Relaxed crystal structures

Nb5Mn3 (Im-3m), relaxed in r2SCAN:
{"group": "Im-3m", "cell": {"a": 6.234}, "sites": [["Nb", "2a", 0, 0, 0], ["Nb", "8c", 0.25, 0.25, 0.25], ["Mn", "6b", 0, 0.5, 0.5]]}

Nb5Fe3 (Im-3m), relaxed in r2SCAN:
{"group": "Im-3m", "cell": {"a": 6.291}, "sites": [["Nb", "2a", 0, 0, 0], ["Nb", "8c", 0.25, 0.25, 0.25], ["Fe", "6b", 0, 0.5, 0.5]]}

Nb5Fe3 (Im-3m), relaxed in PBEsol:
{"group": "Im-3m", "cell": {"a": 6.177}, "sites": [["Nb", "2a", 0, 0, 0], ["Nb", "8c", 0.25, 0.25, 0.25], ["Fe", "6b", 0, 0.5, 0.5]]}

Nb5Fe3 (Cmmm), relaxed in r2SCAN:
{"group": "Cmmm", "cell": {"a": 8.927, "b": 6.275, "c": 4.454}, "sites": [["Fe", "2a", 0, 0, 0], ["Fe", "4h", 0.2495, 0, 0.5], ["Nb", "2b", 0.5, 0, 0], ["Nb", "4e", 0.25, 0.25, 0], ["Nb", "4j", 0, 0.2429, 0.5]]}

Nb5Fe3 (C2/m), relaxed in r2SCAN:
{"group": "C2/m", "cell": {"a": 13.743, "b": 8.379, "c": 8.174, "beta": 126.03}, "sites": [["Nb", "2a", 0, 0, 0], ["Nb", "4f", 0.25, 0.25, 0.5], ["Nb", "4i", 0.1927, 0, 0.9384], ["Nb", "4i", 0.4528, 0, 0.7326], ["Nb", "8j", 0.1172, 0.305, 0.6683], ["Nb", "8j", 0.1332, 0.3008, 0.0684], ["Fe", "2c", 0, 0, 0.5], ["Fe", "4i", 0.2048, 0, 0.6202], ["Fe", "4i", 0.2197, 0, 0.3064], ["Fe", "8j", 0.0368, 0.1571, 0.2938]]}

Nb5Fe3 (P4/mmm), relaxed in r2SCAN:
{"group": "P4/mmm", "cell": {"a": 3.103, "c": 13.012}, "sites": [["Nb", "1a", 0, 0, 0], ["Nb", "2g", 0, 0, 0.2371], ["Nb", "2h", 0.5, 0.5, 0.3816], ["Fe", "1b", 0, 0, 0.5], ["Fe", "2h", 0.5, 0.5, 0.1228]]}

Nb5Fe3 (I4/mcm), relaxed in r2SCAN:
{"group": "I4/mcm", "cell": {"a": 10.095, "c": 4.947}, "sites": [["Nb", "4b", 0, 0.5, 0.25], ["Nb", "16k", 0.0776, 0.2165, 0], ["Fe", "4a", 0, 0, 0.25], ["Fe", "8h", 0.174, 0.674, 0]]}

Nb5Fe3 (R-3m), relaxed in r2SCAN:
{"group": "R-3m", "cell": {"a": 4.521, "c": 21.291}, "sites": [["Fe", "3a", 0, 0, 0], ["Fe", "6c", 0, 0, 0.1196], ["Nb", "6c", 0, 0, 0.2433], ["Nb", "6c", 0, 0, 0.3732], ["Nb", "3b", 0, 0, 0.5]]}

Nb5Fe3 (P4/mmm), relaxed in r2SCAN:
{"group": "P4/mmm", "cell": {"a": 3.15, "c": 12.585}, "sites": [["Fe", "1a", 0, 0, 0], ["Nb", "2h", 0.5, 0.5, 0.1201], ["Fe", "2g", 0, 0, 0.243], ["Nb", "2h", 0.5, 0.5, 0.3629], ["Nb", "1b", 0, 0, 0.5]]}

Nb5Co3 (P4/mmm), relaxed in r2SCAN:
{"group": "P4/mmm", "cell": {"a": 3.152, "c": 12.59}, "sites": [["Nb", "1a", 0, 0, 0], ["Nb", "2g", 0, 0, 0.2386], ["Nb", "2h", 0.5, 0.5, 0.3811], ["Co", "1b", 0, 0, 0.5], ["Co", "2h", 0.5, 0.5, 0.1219]]}

Nb5Co3 (Im-3m), relaxed in r2SCAN:
{"group": "Im-3m", "cell": {"a": 6.275}, "sites": [["Nb", "2a", 0, 0, 0], ["Nb", "8c", 0.25, 0.25, 0.25], ["Co", "6b", 0, 0.5, 0.5]]}

Nb5Co3 (Im-3m), relaxed in PBEsol:
{"group": "Im-3m", "cell": {"a": 6.196}, "sites": [["Nb", "2a", 0, 0, 0], ["Nb", "8c", 0.25, 0.25, 0.25], ["Co", "6b", 0, 0.5, 0.5]]}

Nb5Co3 (Cmmm), relaxed in r2SCAN:
{"group": "Cmmm", "cell": {"a": 8.882, "b": 6.264, "c": 4.44}, "sites": [["Co", "2a", 0, 0, 0], ["Co", "4h", 0.2468, 0, 0.5], ["Nb", "2b", 0.5, 0, 0], ["Nb", "4e", 0.25, 0.25, 0], ["Nb", "4j", 0, 0.2436, 0.5]]}

Nb5Co3 (P4/mmm), relaxed in r2SCAN:
{"group": "P4/mmm", "cell": {"a": 6.255, "c": 3.164}, "sites": [["Nb", "1a", 0, 0, 0], ["Nb", "4k", 0.2557, 0.2557, 0.5], ["Co", "2f", 0, 0.5, 0], ["Co", "1c", 0.5, 0.5, 0]]}

Nb5Co3 (P4/mmm), relaxed in r2SCAN:
{"group": "P4/mmm", "cell": {"a": 3.146, "c": 25.09}, "sites": [["Nb", "1c", 0.5, 0.5, 0], ["Co", "2g", 0, 0, 0.06], ["Nb", "2h", 0.5, 0.5, 0.1201], ["Co", "2g", 0, 0, 0.18], ["Nb", "2h", 0.5, 0.5, 0.2402], ["Co", "2g", 0, 0, 0.3011], ["Nb", "2h", 0.5, 0.5, 0.3612], ["Nb", "2g", 0, 0, 0.4322], ["Nb", "1d", 0.5, 0.5, 0.5]]}
